Relaxed structures from a DFT study of interstitial F at the 1/2⟨110⟩ 60° dislocation in Cu (Fm-3m)

They can include metastable forms and reference structures, such as a clean host or a free molecule. Learned potentials proposed many of the starting structures, and made any amorphous part.

The defect in the dipole's cell (Cu630F), relaxed in PBEsol with the first 426 atoms held:
631
Lattice="38.3183 0 -0.6299 1.134 24.7042 0.6525 0 0 7.559" pbc="T T T"
Cu 37.302 9.267 -0.253
Cu 34.447 11.239 -0.177
Cu 25.798 4.902 -0.086
Cu 21.376 4.965 -0.121
Cu 16.905 5.121 -0.135
Cu 22.924 6.986 -0.073
Cu 27.272 6.958 -0.053
Cu 31.613 7.018 -0.056
Cu 18.603 7.118 -0.092
Cu 35.933 7.139 -0.117
Cu 33.022 9.123 -0.106
Cu 36.321 1.027 0.007
Cu 33.232 2.956 -0.027
Cu 37.722 3.107 0.033
Cu 30.205 4.933 -0.049
Cu 34.618 5.036 -0.019
Cu 24.434 9.028 -0.037
Cu 28.729 9.04 -0.048
Cu 20.152 9.137 -0.045
Cu 1.882 7.311 0.271
Cu 36.044 23.65 0.636
Cu 2.519 1.179 0.718
Cu 0.779 5.183 0.729
Cu 37.773 19.651 0.664
Cu 39.147 21.733 0.676
Cu 3.948 3.23 0.837
Cu 36.519 17.538 0.844
Cu 7.054 1.239 0.867
Cu 38.01 13.446 0.908
Cu 16.083 1.089 0.986
Cu 11.574 1.232 0.953
Cu 8.514 3.272 1.002
Cu 5.376 5.264 1.049
Cu 36.582 11.314 0.997
Cu 35.155 15.408 1.004
Cu 17.604 3.058 1.067
Cu 13.071 3.241 1.051
Cu 19.151 5.034 1.129
Cu 14.624 5.216 1.125
Cu 9.965 5.306 1.124
Cu 38.073 7.225 1.056
Cu 35.164 9.186 1.094
Cu 33.741 13.292 1.095
Cu 34.068 0.947 1.237
Cu 31.001 2.902 1.207
Cu 23.59 4.921 1.154
Cu 28.002 4.907 1.194
Cu 32.408 4.977 1.225
Cu 20.756 7.04 1.176
Cu 25.098 6.959 1.198
Cu 29.444 6.98 1.209
Cu 33.777 7.071 1.185
Cu 16.478 7.215 1.163
Cu 8.213 7.37 1.197
Cu 12.332 7.409 1.169
Cu 26.582 9.021 1.222
Cu 22.288 9.067 1.22
Cu 30.876 9.075 1.191
Cu 18.027 9.23 1.212
Cu 13.807 9.441 1.219
Cu 9.595 9.493 1.25
Cu 32.311 11.181 1.15
Cu 35.471 3.026 1.258
Cu 36.843 5.107 1.274
Cu 5.38 9.435 1.33
Cu 19.519 11.247 1.256
Cu 6.79 11.538 1.327
Cu 15.279 11.455 1.26
Cu 11.032 11.574 1.276
Cu 16.753 13.47 1.3
Cu 8.23 13.638 1.325
Cu 12.496 13.624 1.302
Cu 9.696 15.72 1.333
Cu 13.987 15.659 1.337
Cu 6.839 17.767 1.347
Cu 3.883 19.775 1.335
Cu 2.234 23.81 1.326
Cu 4.005 7.338 1.35
Cu 2.533 11.462 1.442
Cu 3.964 13.57 1.393
Cu 1.111 15.571 1.445
Cu 5.401 15.675 1.358
Cu 2.503 17.683 1.365
Cu 11.186 17.778 1.36
Cu 8.288 19.837 1.367
Cu 12.703 19.811 1.406
Cu 5.296 21.849 1.355
Cu 9.753 21.882 1.421
Cu 6.732 23.905 1.412
Cu 1.119 9.351 1.524
Cu 14.21 21.822 1.469
Cu 15.713 23.815 1.548
Cu 11.227 23.913 1.505
Cu 0.26 1.11 1.93
Cu 35.528 19.575 1.856
Cu 36.899 21.653 1.904
Cu 38.3 23.733 1.927
Cu 1.669 3.186 1.986
Cu 38.663 17.619 2.031
Cu 4.785 1.219 2.052
Cu 9.318 1.248 2.18
Cu 13.827 1.177 2.232
Cu 6.231 3.251 2.2
Cu 3.078 5.236 2.17
Cu 38.716 11.397 2.162
Cu 37.29 15.494 2.156
Cu 15.343 3.156 2.32
Cu 10.794 3.279 2.294
Cu 37.302 9.267 2.267
Cu 34.447 11.239 2.343
Cu 35.876 13.363 2.262
Cu 25.798 4.902 2.434
Cu 21.376 4.965 2.399
Cu 16.905 5.121 2.384
Cu 7.662 5.286 2.365
Cu 12.299 5.29 2.387
Cu 22.924 6.986 2.447
Cu 18.603 7.118 2.427
Cu 35.933 7.139 2.403
Cu 14.389 7.326 2.424
Cu 10.282 7.41 2.438
Cu 33.022 9.123 2.414
Cu 36.321 1.027 2.526
Cu 33.232 2.956 2.492
Cu 30.205 4.933 2.47
Cu 34.618 5.036 2.501
Cu 27.272 6.958 2.466
Cu 31.613 7.018 2.463
Cu 6.117 7.343 2.503
Cu 24.434 9.028 2.483
Cu 28.729 9.04 2.472
Cu 20.152 9.137 2.475
Cu 15.915 9.339 2.473
Cu 7.49 9.461 2.54
Cu 11.7 9.499 2.49
Cu 17.398 11.351 2.517
Cu 13.156 11.537 2.525
Cu 37.722 3.107 2.552
Cu 4.665 11.505 2.634
Cu 8.911 11.566 2.556
Cu 6.098 13.609 2.611
Cu 10.362 13.648 2.569
Cu 14.627 13.561 2.56
Cu 7.548 15.706 2.6
Cu 11.843 15.705 2.593
Cu 4.669 17.732 2.61
Cu 13.359 17.744 2.632
Cu 9.011 17.784 2.611
Cu 1.675 19.72 2.579
Cu 6.086 19.815 2.609
Cu 10.493 19.836 2.647
Cu 3.066 21.799 2.589
Cu 7.524 21.876 2.647
Cu 4.482 23.87 2.623
Cu 3.256 9.406 2.669
Cu 1.828 13.517 2.715
Cu 3.254 15.63 2.651
Cu 14.919 19.76 2.68
Cu 11.98 21.866 2.709
Cu 8.982 23.918 2.724
Cu 1.882 7.311 2.79
Cu 13.468 23.881 2.791
Cu 2.519 1.179 3.238
Cu 0.779 5.183 3.249
Cu 37.773 19.651 3.183
Cu 39.147 21.733 3.195
Cu 36.044 23.65 3.156
Cu 7.054 1.239 3.387
Cu 3.948 3.23 3.357
Cu 38.01 13.446 3.427
Cu 36.519 17.538 3.364
Cu 16.083 1.089 3.505
Cu 11.574 1.232 3.472
Cu 8.514 3.272 3.521
Cu 36.582 11.314 3.517
Cu 35.155 15.408 3.524
Cu 17.604 3.058 3.587
Cu 13.071 3.241 3.571
Cu 19.151 5.034 3.649
Cu 14.624 5.216 3.644
Cu 5.376 5.264 3.569
Cu 9.965 5.306 3.644
Cu 38.073 7.225 3.576
Cu 35.164 9.186 3.614
Cu 33.741 13.292 3.615
Cu 31.001 2.902 3.727
Cu 23.59 4.921 3.674
Cu 28.002 4.907 3.713
Cu 32.408 4.977 3.744
Cu 20.756 7.04 3.696
Cu 25.098 6.959 3.718
Cu 29.444 6.98 3.729
Cu 33.777 7.071 3.705
Cu 16.478 7.215 3.683
Cu 8.213 7.37 3.717
Cu 12.332 7.409 3.689
Cu 26.582 9.021 3.741
Cu 22.288 9.067 3.739
Cu 30.876 9.075 3.711
Cu 18.027 9.23 3.732
Cu 13.807 9.441 3.739
Cu 32.311 11.181 3.669
Cu 34.068 0.947 3.757
Cu 35.471 3.026 3.777
Cu 36.843 5.107 3.793
Cu 5.38 9.435 3.849
Cu 9.595 9.493 3.769
Cu 19.519 11.247 3.776
Cu 6.79 11.538 3.847
Cu 15.279 11.455 3.779
Cu 11.032 11.574 3.796
Cu 16.753 13.47 3.819
Cu 8.23 13.638 3.844
Cu 12.496 13.624 3.822
Cu 2.234 23.81 3.846
Cu 4.005 7.338 3.87
Cu 3.964 13.57 3.913
Cu 5.401 15.675 3.878
Cu 9.696 15.72 3.853
Cu 13.987 15.659 3.857
Cu 2.503 17.683 3.885
Cu 6.839 17.767 3.866
Cu 11.186 17.778 3.88
Cu 3.883 19.775 3.854
Cu 8.288 19.837 3.887
Cu 12.703 19.811 3.925
Cu 5.296 21.849 3.875
Cu 9.753 21.882 3.941
Cu 6.732 23.905 3.932
Cu 1.119 9.351 4.043
Cu 2.533 11.462 3.961
Cu 1.111 15.571 3.965
Cu 14.21 21.822 3.989
Cu 11.227 23.913 4.024
Cu 15.713 23.815 4.068
Cu 0.26 1.11 4.449
Cu 35.528 19.575 4.376
Cu 36.899 21.653 4.424
Cu 38.3 23.733 4.447
Cu 1.669 3.186 4.505
Cu 38.663 17.619 4.55
Cu 4.785 1.219 4.571
Cu 9.318 1.248 4.7
Cu 6.231 3.251 4.719
Cu 3.078 5.236 4.69
Cu 38.716 11.397 4.681
Cu 37.29 15.494 4.676
Cu 13.827 1.177 4.751
Cu 15.343 3.156 4.84
Cu 10.794 3.279 4.814
Cu 37.302 9.267 4.786
Cu 35.876 13.363 4.781
Cu 21.376 4.965 4.919
Cu 16.905 5.121 4.904
Cu 7.662 5.286 4.885
Cu 12.299 5.29 4.907
Cu 18.603 7.118 4.947
Cu 35.933 7.139 4.922
Cu 14.389 7.326 4.943
Cu 33.022 9.123 4.934
Cu 34.447 11.239 4.862
Cu 36.321 1.027 5.046
Cu 33.232 2.956 5.012
Cu 25.798 4.902 4.953
Cu 30.205 4.933 4.99
Cu 34.618 5.036 5.02
Cu 22.924 6.986 4.966
Cu 27.272 6.958 4.986
Cu 31.613 7.018 4.983
Cu 6.117 7.343 5.022
Cu 10.282 7.41 4.958
Cu 24.434 9.028 5.003
Cu 28.729 9.04 4.992
Cu 20.152 9.137 4.994
Cu 15.915 9.339 4.992
Cu 11.7 9.499 5.01
Cu 17.398 11.351 5.037
Cu 13.156 11.537 5.045
Cu 37.722 3.107 5.072
Cu 7.49 9.461 5.06
Cu 8.911 11.566 5.076
Cu 6.098 13.609 5.131
Cu 10.362 13.648 5.089
Cu 14.627 13.561 5.08
Cu 7.548 15.706 5.12
Cu 11.843 15.705 5.113
Cu 4.669 17.732 5.129
Cu 9.011 17.784 5.13
Cu 1.675 19.72 5.099
Cu 6.086 19.815 5.129
Cu 3.066 21.799 5.109
Cu 4.482 23.87 5.142
Cu 3.256 9.406 5.188
Cu 4.665 11.505 5.153
Cu 1.828 13.517 5.234
Cu 3.254 15.63 5.17
Cu 13.359 17.744 5.151
Cu 10.493 19.836 5.167
Cu 14.919 19.76 5.199
Cu 7.524 21.876 5.167
Cu 11.98 21.866 5.229
Cu 8.982 23.918 5.244
Cu 1.882 7.311 5.31
Cu 13.468 23.881 5.311
Cu 37.773 19.651 5.703
Cu 39.147 21.733 5.715
Cu 36.044 23.65 5.675
Cu 2.519 1.179 5.758
Cu 0.779 5.183 5.768
Cu 7.054 1.239 5.907
Cu 3.948 3.23 5.877
Cu 38.01 13.446 5.947
Cu 36.519 17.538 5.883
Cu 16.083 1.089 6.025
Cu 11.574 1.232 5.992
Cu 8.514 3.272 6.041
Cu 36.582 11.314 6.036
Cu 35.155 15.408 6.043
Cu 17.604 3.058 6.107
Cu 13.071 3.241 6.09
Cu 5.376 5.264 6.088
Cu 38.073 7.225 6.096
Cu 35.164 9.186 6.133
Cu 33.741 13.292 6.134
Cu 31.001 2.902 6.247
Cu 23.59 4.921 6.194
Cu 28.002 4.907 6.233
Cu 19.151 5.034 6.168
Cu 14.624 5.216 6.164
Cu 9.965 5.306 6.164
Cu 20.756 7.04 6.215
Cu 25.098 6.959 6.237
Cu 29.444 6.98 6.249
Cu 33.777 7.071 6.224
Cu 16.478 7.215 6.202
Cu 8.213 7.37 6.236
Cu 12.332 7.409 6.209
Cu 30.876 9.075 6.231
Cu 32.311 11.181 6.189
Cu 34.068 0.947 6.277
Cu 35.471 3.026 6.297
Cu 32.408 4.977 6.264
Cu 36.843 5.107 6.313
Cu 26.582 9.021 6.261
Cu 22.288 9.067 6.259
Cu 18.027 9.23 6.251
Cu 13.807 9.441 6.258
Cu 9.595 9.493 6.289
Cu 19.519 11.247 6.296
Cu 15.279 11.455 6.299
Cu 11.032 11.574 6.316
Cu 16.753 13.47 6.339
Cu 12.496 13.624 6.342
Cu 4.005 7.338 6.389
Cu 5.38 9.435 6.369
Cu 6.79 11.538 6.367
Cu 3.964 13.57 6.433
Cu 8.23 13.638 6.364
Cu 5.401 15.675 6.397
Cu 9.696 15.72 6.373
Cu 13.987 15.659 6.377
Cu 2.503 17.683 6.404
Cu 6.839 17.767 6.386
Cu 11.186 17.778 6.4
Cu 3.883 19.775 6.374
Cu 8.288 19.837 6.406
Cu 12.703 19.811 6.445
Cu 5.296 21.849 6.395
Cu 2.234 23.81 6.365
Cu 2.533 11.462 6.481
Cu 1.111 15.571 6.484
Cu 14.21 21.822 6.509
Cu 9.753 21.882 6.461
Cu 6.732 23.905 6.452
Cu 11.227 23.913 6.544
Cu 1.119 9.351 6.563
Cu 15.713 23.815 6.588
Cu 35.528 19.575 6.895
Cu 36.899 21.653 6.944
Cu 0.26 1.11 6.969
Cu 1.669 3.186 7.025
Cu 38.3 23.733 6.966
Cu 4.785 1.219 7.091
Cu 38.663 17.619 7.07
Cu 9.318 1.248 7.22
Cu 6.231 3.251 7.239
Cu 3.078 5.236 7.209
Cu 38.716 11.397 7.201
Cu 37.29 15.494 7.196
Cu 13.827 1.177 7.271
Cu 10.794 3.279 7.334
Cu 35.876 13.363 7.301
Cu 15.343 3.156 7.359
Cu 7.662 5.286 7.405
Cu 12.299 5.29 7.426
Cu 6.117 7.343 7.542
Cu 14.389 7.326 7.463
Cu 10.282 7.41 7.478
Cu 15.915 9.339 7.512
Cu 11.7 9.499 7.53
Cu 7.49 9.461 7.58
Cu 17.398 11.351 7.556
Cu 13.156 11.537 7.565
Cu 8.911 11.566 7.595
Cu 10.362 13.648 7.61
Cu 14.627 13.561 7.599
Cu 7.548 15.706 7.64
Cu 11.843 15.705 7.633
Cu 4.669 17.732 7.649
Cu 1.675 19.72 7.619
Cu 6.086 19.815 7.648
Cu 3.066 21.799 7.628
Cu 3.256 9.406 7.708
Cu 4.665 11.505 7.673
Cu 6.098 13.609 7.651
Cu 3.254 15.63 7.69
Cu 13.359 17.744 7.671
Cu 9.011 17.784 7.651
Cu 10.493 19.836 7.686
Cu 14.919 19.76 7.72
Cu 7.524 21.876 7.688
Cu 11.98 21.866 7.75
Cu 4.482 23.87 7.662
Cu 1.828 13.517 7.754
Cu 8.982 23.918 7.763
Cu 13.468 23.881 7.83
Cu 18.334 1.003 -0.262
Cu 22.827 0.854 -0.223
Cu 19.851 2.977 -0.182
Cu 27.307 0.805 -0.14
Cu 31.819 0.888 -0.055
Cu 24.318 2.866 -0.142
Cu 28.768 2.864 -0.08
Cu 30.178 11.133 -0.064
Cu 31.612 13.235 -0.094
Cu 25.912 11.081 -0.016
Cu 21.644 11.162 -0.005
Cu 23.114 13.187 0.027
Cu 27.369 13.156 -0.009
Cu 28.795 15.274 -0.01
Cu 30.196 17.368 -0.007
Cu 24.579 15.209 0.056
Cu 26.014 17.259 0.116
Cu 21.896 17.414 0.128
Cu 23.79 19.42 0.175
Cu 28.847 19.443 0.195
Cu 25.457 21.423 0.286
Cu 22.45 23.567 0.326
Cu 30.133 21.504 0.416
Cu 26.962 23.454 0.414
Cu 33.279 19.517 0.461
Cu 31.535 23.538 0.541
Cu 34.653 21.58 0.595
Cu 20.584 0.918 1.013
Cu 25.068 0.821 1.073
Cu 22.089 2.909 1.096
Cu 26.543 2.856 1.148
Cu 32.291 17.39 1.137
Cu 29.576 0.85 1.167
Cu 28.046 11.097 1.226
Cu 29.486 13.199 1.216
Cu 30.904 15.297 1.198
Cu 26.713 19.387 1.188
Cu 23.776 11.102 1.252
Cu 25.243 13.144 1.274
Cu 20.991 13.264 1.294
Cu 26.699 15.206 1.291
Cu 22.462 15.273 1.332
Cu 18.244 15.484 1.343
Cu 28.119 17.343 1.323
Cu 23.948 17.274 1.378
Cu 19.775 17.501 1.387
Cu 15.515 17.676 1.381
Cu 21.431 19.515 1.399
Cu 17.1 19.685 1.432
Cu 23.158 21.505 1.504
Cu 18.667 21.674 1.495
Cu 31.024 19.481 1.568
Cu 27.863 21.493 1.602
Cu 24.698 23.509 1.61
Cu 20.202 23.648 1.575
Cu 29.28 23.517 1.734
Cu 32.397 21.529 1.773
Cu 33.795 23.586 1.857
Cu 34.399 17.445 2.234
Cu 22.829 0.854 2.299
Cu 18.334 1.003 2.257
Cu 19.852 2.975 2.337
Cu 27.328 0.834 2.379
Cu 24.32 2.867 2.38
Cu 28.774 2.873 2.441
Cu 31.611 13.238 2.425
Cu 33.026 15.338 2.373
Cu 31.825 0.89 2.466
Cu 25.912 11.081 2.503
Cu 30.178 11.135 2.455
Cu 21.645 11.162 2.515
Cu 23.117 13.185 2.547
Cu 27.368 13.155 2.513
Cu 28.798 15.266 2.518
Cu 30.197 17.381 2.527
Cu 18.873 13.365 2.558
Cu 24.584 15.211 2.578
Cu 20.354 15.381 2.6
Cu 16.121 15.578 2.601
Cu 26.051 17.246 2.608
Cu 21.859 17.387 2.648
Cu 17.655 17.592 2.65
Cu 23.385 19.352 2.705
Cu 28.773 19.457 2.734
Cu 19.279 19.6 2.7
F 25.343 19.564 2.675
Cu 16.437 21.756 2.745
Cu 20.91 21.584 2.76
Cu 25.551 21.608 2.824
Cu 17.955 23.736 2.823
Cu 30.132 21.506 2.939
Cu 27.022 23.521 2.933
Cu 22.452 23.562 2.851
Cu 33.276 19.517 2.981
Cu 34.65 21.58 3.115
Cu 31.544 23.542 3.063
Cu 20.584 0.918 3.533
Cu 25.076 0.818 3.599
Cu 22.09 2.908 3.615
Cu 29.577 0.852 3.688
Cu 26.546 2.857 3.671
Cu 28.046 11.098 3.746
Cu 29.487 13.199 3.738
Cu 30.905 15.298 3.721
Cu 32.292 17.392 3.661
Cu 23.776 11.102 3.772
Cu 25.243 13.144 3.794
Cu 20.991 13.263 3.814
Cu 26.696 15.212 3.817
Cu 22.462 15.272 3.852
Cu 18.245 15.484 3.864
Cu 23.951 17.268 3.894
Cu 28.109 17.354 3.852
Cu 19.776 17.502 3.918
Cu 15.515 17.676 3.903
Cu 21.428 19.521 4.007
Cu 17.099 19.685 3.953
Cu 23.161 21.504 4.036
Cu 18.667 21.674 4.015
Cu 31.014 19.479 4.082
Cu 27.867 21.506 4.128
Cu 20.202 23.649 4.092
Cu 26.691 19.404 4.183
Cu 24.708 23.509 4.153
Cu 32.389 21.527 4.296
Cu 29.282 23.523 4.256
Cu 33.792 23.585 4.379
Cu 22.828 0.85 4.818
Cu 18.334 1.004 4.776
Cu 34.402 17.444 4.752
Cu 27.314 0.81 4.9
Cu 24.319 2.864 4.901
Cu 19.851 2.978 4.856
Cu 31.612 13.235 4.944
Cu 33.028 15.336 4.891
Cu 31.818 0.887 4.988
Cu 28.769 2.866 4.961
Cu 25.912 11.081 5.023
Cu 30.178 11.133 4.975
Cu 21.644 11.162 5.035
Cu 27.368 13.159 5.031
Cu 28.795 15.274 5.042
Cu 23.115 13.186 5.068
Cu 18.875 13.368 5.078
Cu 24.579 15.207 5.101
Cu 20.363 15.389 5.12
Cu 16.122 15.579 5.122
Cu 26.008 17.266 5.122
Cu 30.19 17.378 5.052
Cu 21.9 17.416 5.169
Cu 17.658 17.596 5.173
Cu 23.801 19.425 5.216
Cu 19.282 19.608 5.231
Cu 28.802 19.458 5.28
Cu 25.467 21.436 5.315
Cu 20.899 21.598 5.29
Cu 16.435 21.758 5.264
Cu 17.954 23.738 5.341
Cu 22.451 23.564 5.374
Cu 33.282 19.516 5.5
Cu 30.113 21.504 5.469
Cu 26.979 23.458 5.458
Cu 34.653 21.58 5.633
Cu 31.527 23.536 5.586
Cu 25.07 0.803 6.116
Cu 20.581 0.924 6.052
Cu 22.089 2.908 6.134
Cu 29.555 0.832 6.207
Cu 26.542 2.848 6.189
Cu 30.909 15.291 6.237
Cu 32.298 17.386 6.176
Cu 23.776 11.103 6.292
Cu 28.046 11.099 6.265
Cu 25.244 13.143 6.314
Cu 29.488 13.198 6.256
Cu 20.993 13.271 6.334
Cu 26.693 15.217 6.334
Cu 22.47 15.294 6.372
Cu 18.249 15.488 6.383
Cu 23.977 17.318 6.419
Cu 28.066 17.395 6.372
Cu 19.796 17.511 6.431
Cu 15.513 17.677 6.421
Cu 26.052 19.369 6.471
Cu 21.536 19.526 6.481
Cu 17.098 19.688 6.473
Cu 23.183 21.495 6.55
Cu 18.656 21.682 6.536
Cu 31.031 19.478 6.597
Cu 27.728 21.364 6.646
Cu 20.197 23.655 6.613
Cu 24.71 23.492 6.662
Cu 32.4 21.529 6.812
Cu 29.219 23.467 6.775
Cu 33.793 23.586 6.897
Cu 34.401 17.444 7.274
Cu 33.028 15.337 7.413
Cu 18.875 13.368 7.598
Cu 20.362 15.389 7.64
Cu 16.122 15.579 7.64
Cu 17.659 17.595 7.685
Cu 19.285 19.606 7.729
Cu 20.901 21.599 7.791
Cu 16.434 21.758 7.786
Cu 17.954 23.737 7.864
